Relaxed crystal structures

CeV2O7 (Pa-3), relaxed in r2SCAN+U:
{"group": "Pa-3", "cell": {"a": 9.27}, "sites": [["Ce", "4a", 0, 0, 0], ["V", "8c", 0.39, 0.39, 0.39], ["O", "4b", 0.5, 0.5, 0.5], ["O", "24d", 0.2156, 0.4124, 0.4372]]}

CdVO3 (P21/c), relaxed in r2SCAN+U:
{"group": "P2_1/c", "cell": {"a": 5.269, "b": 5.395, "c": 9.107, "beta": 124.7}, "sites": [["Cd", "4e", 0.2369, 0.0413, 0.748], ["V", "2a", 0, 0, 0], ["V", "2d", 0.5, 0, 0.5], ["O", "4e", 0.1552, 0.204, 0.4517], ["O", "4e", 0.2424, 0.6987, 0.4563], ["O", "4e", 0.3454, 0.0199, 0.257]]}
